Relaxed structures from a DFT study of Si(OEt)4 adsorbed on hydroxylated hexagonal La2O3(0001), with 10.0 OH per nm²

They can include metastable forms and reference structures, such as a clean host or a free molecule. Learned potentials proposed many of the starting structures, and made any amorphous part.

A slab (C8H32La36O64Si), relaxed in r2SCAN+rVV10 with the first 45 atoms held:
141
Lattice="11.7859 0 0 -5.893 10.2069 0 0 0 36" pbc="T T F"
O 1.963 1.134 5
O 5.891 1.134 5
O 9.82 1.134 5
O -0.001 4.536 5
O 3.927 4.536 5
O 7.856 4.536 5
O -1.966 7.938 5
O 1.963 7.938 5
O 5.891 7.938 5
La -0.001 2.267 5.603
La 3.928 2.267 5.603
La 7.856 2.267 5.603
La -1.965 5.67 5.603
La 1.963 5.67 5.603
La 5.892 5.67 5.603
La -3.93 9.072 5.603
La -0.001 9.072 5.603
La 3.928 9.072 5.603
O 3.926 0 7.106
O 7.855 0 7.106
O 11.784 0 7.106
O 1.962 3.402 7.106
O 5.891 3.402 7.106
O 9.82 3.402 7.106
O -0.002 6.805 7.106
O 3.926 6.805 7.106
O 7.855 6.805 7.106
La 1.96 1.131 8.585
La 5.888 1.131 8.585
La 9.817 1.131 8.585
La -0.005 4.533 8.585
La 3.924 4.533 8.585
La 7.853 4.533 8.585
La -1.969 7.936 8.585
La 1.96 7.936 8.585
La 5.888 7.936 8.585
O -0.004 2.265 9.241
O 3.924 2.265 9.241
O 7.853 2.265 9.241
O -1.968 5.668 9.241
O 1.96 5.668 9.241
O 5.889 5.668 9.241
O -3.933 9.07 9.241
O -0.004 9.07 9.241
O 3.924 9.07 9.241
O 5.893 1.05 11.028
O 1.893 1.175 11.029
O 9.879 1.169 11.033
O 5.887 7.92 10.957
O 3.982 4.577 11.082
O 7.8 4.576 11.095
O -1.927 7.895 11.127
O 1.915 7.896 11.143
O -0.004 4.548 11.262
La 3.902 2.227 11.669
La 7.878 2.226 11.681
La 2.039 5.629 11.736
La 5.889 5.772 11.721
La -3.995 9.109 11.744
La -0.011 9.072 11.656
La 3.993 9.108 11.74
La -0.006 2.212 11.848
La -2.043 5.636 11.75
O 5.891 9.921 13.107
O 5.88 2.842 13.163
O 2.521 3.23 13.328
O 9.289 3.234 13.315
O -4.027 7.226 13.315
O 4.008 7.197 13.301
O 3.668 0.246 13.397
O 8.112 0.222 13.45
H 5.886 3.694 13.67
O -0.001 8.703 14.034
O -1.678 5.865 14.141
O 1.662 5.854 14.124
O 5.897 5.223 14.245
O 0.017 2.354 14.431
La 5.864 0.839 14.657
La 5.892 7.786 14.745
La 3.695 4.694 14.82
La 8.095 4.673 14.815
La 2.102 8.002 14.815
La 2.103 1.405 14.852
La 9.728 1.396 14.863
La -2.079 8.041 14.896
La -0.01 4.64 15.178
O 7.521 2.365 15.649
O 4.134 9.3 15.625
O 4.343 2.506 15.698
O -4.36 9.426 15.766
O 7.917 6.66 16.248
O 3.86 6.582 16.276
O 0.013 7.036 16.333
O -1.621 9.997 16.323
O 1.88 3.613 16.395
O -1.92 3.702 16.387
H 4.26 2.177 16.6
H 7.543 2.315 16.62
H -3.933 9.318 16.623
H 3.93 9.501 16.555
O 1.302 9.695 16.737
H 0.506 9.132 16.823
H -0.232 1.777 17.153
H 7.89 6.654 17.208
H 3.846 6.87 17.191
H -1.265 10.026 17.228
H 9.529 3.468 17.256
H 2.183 3.611 17.306
H 6.009 3.935 17.269
H -0.018 7.007 17.295
O 9.115 0.605 17.67
H -0.055 0.129 17.792
C -0.346 1.15 18.045
Si 7.478 0.208 18.272
C 6.153 3.991 18.352
O 7.265 1.873 18.467
C 10.024 1.201 18.584
H 7.1 4.499 18.557
H 5.219 2.078 18.731
O -0.08 10.027 18.654
H 0.353 1.536 18.792
H 9.728 2.24 18.785
H 5.343 4.595 18.768
H 3.97 8.789 18.772
C 6.153 2.603 18.962
H 2.72 7.553 18.986
H -2.401 8.907 19.238
C 3.149 8.466 19.43
H 3.361 0.448 19.463
H 9.975 0.685 19.55
O 2.146 9.451 19.513
C -2.104 9.739 19.882
C -0.592 9.834 19.953
H 6.227 2.675 20.054
H -0.171 8.922 20.39
H 5.592 0.453 20.618
H 4.443 7.377 20.768
C 3.682 8.159 20.813
H -2.533 9.581 20.873
H 4.129 9.051 21.256
H 2.875 7.822 21.466

A slab (C8H32La36O64Si), relaxed in r2SCAN+rVV10 with the first 45 atoms held:
141
Lattice="11.7859 0 0 -5.893 10.2069 0 0 0 36" pbc="T T F"
O 1.963 1.134 5
O 5.891 1.134 5
O 9.82 1.134 5
O -0.001 4.536 5
O 3.927 4.536 5
O 7.856 4.536 5
O -1.966 7.938 5
O 1.963 7.938 5
O 5.891 7.938 5
La -0.001 2.267 5.603
La 3.928 2.267 5.603
La 7.856 2.267 5.603
La -1.965 5.67 5.603
La 1.963 5.67 5.603
La 5.892 5.67 5.603
La -3.93 9.072 5.603
La -0.001 9.072 5.603
La 3.928 9.072 5.603
O 3.926 0 7.106
O 7.855 0 7.106
O 11.784 0 7.106
O 1.962 3.402 7.106
O 5.891 3.402 7.106
O 9.82 3.402 7.106
O -0.002 6.805 7.106
O 3.926 6.805 7.106
O 7.855 6.805 7.106
La 1.96 1.131 8.585
La 5.888 1.131 8.585
La 9.817 1.131 8.585
La -0.005 4.533 8.585
La 3.924 4.533 8.585
La 7.853 4.533 8.585
La -1.969 7.936 8.585
La 1.96 7.936 8.585
La 5.888 7.936 8.585
O -0.004 2.265 9.241
O 3.924 2.265 9.241
O 7.853 2.265 9.241
O -1.968 5.668 9.241
O 1.96 5.668 9.241
O 5.889 5.668 9.241
O -3.933 9.07 9.241
O -0.004 9.07 9.241
O 3.924 9.07 9.241
O 5.883 1.046 11.033
O 1.889 1.164 11.042
O 9.886 1.168 11.045
O 5.885 7.928 10.959
O 3.969 4.572 11.085
O 7.783 4.578 11.069
O -1.914 7.889 11.124
O 1.936 7.907 11.131
O 0.007 4.558 11.254
La 3.899 2.226 11.665
La 7.87 2.236 11.677
La 5.883 5.771 11.726
La -3.973 9.08 11.742
La 0 9.066 11.658
La -0.011 2.244 11.813
La -2.056 5.627 11.751
La 2.049 5.646 11.758
La 3.994 9.102 11.751
O 5.854 2.855 13.158
O 5.997 9.866 13.197
O 2.517 3.194 13.343
O 9.244 3.293 13.286
O -4.036 7.148 13.289
O 4.027 7.232 13.29
O 3.675 0.186 13.421
O 8.1 0.281 13.439
H 5.872 3.711 13.666
O 0.055 8.701 14.03
O -1.643 5.893 14.116
O 1.721 5.815 14.153
O 5.851 5.209 14.263
O -0.055 2.358 14.357
La 5.894 0.848 14.628
La 1.97 1.324 14.744
La 5.902 7.79 14.72
La 8.086 4.716 14.798
La 9.67 1.417 14.87
La 3.686 4.607 14.882
La -1.994 8.024 14.922
La 2.098 7.964 14.921
La -0.02 4.628 15.187
O 7.447 2.447 15.646
O 4.182 9.302 15.621
O 4.202 2.278 15.72
O -4.125 9.403 15.874
O 3.863 6.563 16.267
O -3.853 6.698 16.289
O 0.07 6.899 16.285
O 1.827 3.513 16.397
O -1.963 3.79 16.367
O -1.054 9.703 16.523
H 7.489 2.329 16.616
H 4.082 9.213 16.584
H 4.191 2.296 16.681
H -4.083 8.868 16.675
O 1.477 9.823 16.764
H 0.477 9.692 16.902
H 9.457 3.327 17.13
H -1.65 10.183 17.103
H -0.416 1.699 17.163
H 8.005 6.455 17.217
H 3.806 6.888 17.171
H -0.007 7.19 17.198
H 2.003 3.487 17.341
O 9.433 1.123 17.434
H 5.878 3.74 17.529
C 10.763 1.17 17.916
H 11.181 0.162 18.01
Si 8.105 0.197 18.176
H 5.398 1.428 18.428
O 7.442 1.779 18.391
O 3.363 9.119 18.427
C 5.849 3.539 18.605
H 1.245 7.851 18.812
H -1.133 8.625 18.779
C 6.155 2.079 18.892
H 4.99 7.021 18.893
H 4.859 3.814 18.981
H -1.269 2.952 19.113
H 6.585 4.184 19.088
C -0.922 1.924 19.229
O 1.183 9.839 19.404
H 3.354 6.666 19.487
H 0.112 1.941 19.582
C 0.848 8.486 19.618
C 4.254 7.26 19.667
C -0.658 8.331 19.718
C 3.931 8.741 19.664
H 4.857 9.308 19.843
H -0.923 7.293 19.936
H 10.25 1.448 19.998
H 6.109 1.881 19.967
H 1.312 8.131 20.549
H -1.051 8.963 20.517
H 3.249 8.983 20.488
H 4.676 6.959 20.629

A slab (C8H32La36O64Si), relaxed in r2SCAN+rVV10 with the first 45 atoms held:
141
Lattice="11.7859 0 0 -5.893 10.2069 0 0 0 36" pbc="T T F"
O 1.963 1.134 5
O 5.891 1.134 5
O 9.82 1.134 5
O -0.001 4.536 5
O 3.927 4.536 5
O 7.856 4.536 5
O -1.966 7.938 5
O 1.963 7.938 5
O 5.891 7.938 5
La -0.001 2.267 5.603
La 3.928 2.267 5.603
La 7.856 2.267 5.603
La -1.965 5.67 5.603
La 1.963 5.67 5.603
La 5.892 5.67 5.603
La -3.93 9.072 5.603
La -0.001 9.072 5.603
La 3.928 9.072 5.603
O 3.926 0 7.106
O 7.855 0 7.106
O 11.784 0 7.106
O 1.962 3.402 7.106
O 5.891 3.402 7.106
O 9.82 3.402 7.106
O -0.002 6.805 7.106
O 3.926 6.805 7.106
O 7.855 6.805 7.106
La 1.96 1.131 8.585
La 5.888 1.131 8.585
La 9.817 1.131 8.585
La -0.005 4.533 8.585
La 3.924 4.533 8.585
La 7.853 4.533 8.585
La -1.969 7.936 8.585
La 1.96 7.936 8.585
La 5.888 7.936 8.585
O -0.004 2.265 9.241
O 3.924 2.265 9.241
O 7.853 2.265 9.241
O -1.968 5.668 9.241
O 1.96 5.668 9.241
O 5.889 5.668 9.241
O -3.933 9.07 9.241
O -0.004 9.07 9.241
O 3.924 9.07 9.241
O 5.895 1.043 11.015
O 1.891 1.17 11.041
O 9.888 1.168 11.042
O 5.893 7.932 10.962
O 3.997 4.571 11.088
O 7.801 4.575 11.091
O -1.947 7.899 11.134
O 1.913 7.886 11.12
O -0.016 4.564 11.258
La 3.921 2.217 11.68
La 7.866 2.221 11.667
La 2.05 5.632 11.74
La 5.893 5.782 11.737
La -0.007 9.065 11.659
La 3.966 9.084 11.743
La 0.004 2.249 11.794
La -2.063 5.642 11.768
La -3.996 9.103 11.759
O 5.919 2.794 13.196
O 5.778 9.878 13.231
O 2.549 3.242 13.31
O 9.256 3.212 13.324
O 4.034 7.151 13.298
O -4.054 7.27 13.325
O 3.644 0.239 13.414
O 8.134 0.159 13.389
H 5.905 3.663 13.675
O -0.03 8.665 14.006
O 1.646 5.855 14.103
O -1.762 5.816 14.173
O 0.052 2.367 14.332
O 5.934 5.186 14.255
La 5.911 0.778 14.716
La 9.812 1.316 14.697
La 2.106 1.421 14.834
La 3.7 4.699 14.79
La 5.873 7.798 14.762
La 8.087 4.573 14.899
La -2.091 8.006 14.93
La 2.039 8.005 14.896
La -0.015 4.637 15.161
O 4.312 2.412 15.655
O -4.201 9.359 15.718
O 7.593 2.299 15.795
O 4.242 9.404 15.87
O 1.922 3.688 16.336
O 3.864 6.606 16.263
O 7.903 6.572 16.299
O 0.046 6.88 16.311
O -1.783 3.511 16.419
H 7.652 1.661 16.526
O -1.303 9.74 16.497
O 1.522 9.829 16.508
H 4.214 2.327 16.612
H -4.001 9.358 16.661
H 3.686 9.375 16.66
H 0.061 0.628 16.881
H 0.69 9.607 16.958
H 4.255 0.136 17.167
H 9.462 3.281 17.178
H 3.842 6.795 17.204
H -0.06 7.325 17.157
H 2.123 3.751 17.275
H 7.895 6.683 17.253
H 5.925 3.502 17.496
H 0.085 2.232 17.641
C 0.307 1.174 17.797
O 1.732 1.007 17.974
O 4.112 1.744 18.481
C 5.665 3.611 18.552
H 4.845 4.326 18.647
H 0.998 5.602 18.594
H 10.226 0.723 18.733
C 11.291 0.581 18.933
H -2.596 9.101 18.948
H 6.073 1.535 18.995
H 5.582 9.715 19.015
Si 2.609 1.782 19.106
C 5.278 2.272 19.141
H 6.536 4.009 19.078
O 2.18 3.336 19.283
H 0.127 3.467 19.545
C 1.052 5.404 19.668
H -0.257 1.047 19.893
C 1.046 3.917 19.935
H -4.067 8.751 19.877
C -2.99 8.913 19.95
H 0.191 5.874 20.147
H 1.96 5.86 20.063
H 5.079 2.358 20.215
H -2.527 7.997 20.323
O 2.552 1.073 20.566
H 4.293 0.025 20.931
C -2.681 10.053 20.9
H 1.107 3.7 21.006
H -3.005 9.806 21.913

The free adsorbate (C8H20O4Si), relaxed in r2SCAN+rVV10:
33
C8H20O4Si
Si -0.096 0.029 0.205
C 2.813 0.805 -2.347
C 2.142 0.852 -0.995
O 0.846 0.262 -1.102
H 2.224 1.352 -3.083
H 2.914 -0.226 -2.688
H 3.807 1.254 -2.293
H 2.045 1.887 -0.647
H 2.736 0.31 -0.249
C -0.656 3.366 -0.446
C -1.392 2.368 0.423
O -0.502 1.4 0.978
H -1.345 4.131 -0.808
H 0.134 3.856 0.124
H -0.21 2.871 -1.31
H -1.869 2.872 1.267
H -2.178 1.868 -0.155
C 1.998 -2.596 2.272
C 1.238 -2.11 1.061
O 0.67 -0.834 1.353
H 2.797 -1.899 2.525
H 1.332 -2.679 3.131
H 2.439 -3.575 2.076
H 1.904 -2.032 0.192
H 0.441 -2.815 0.797
C -3.636 -1.568 -0.447
C -2.483 -1.132 0.425
O -1.397 -0.729 -0.41
H -3.334 -2.396 -1.089
H -4.477 -1.892 0.169
H -3.966 -0.746 -1.082
H -2.784 -0.301 1.075
H -2.157 -1.952 1.076
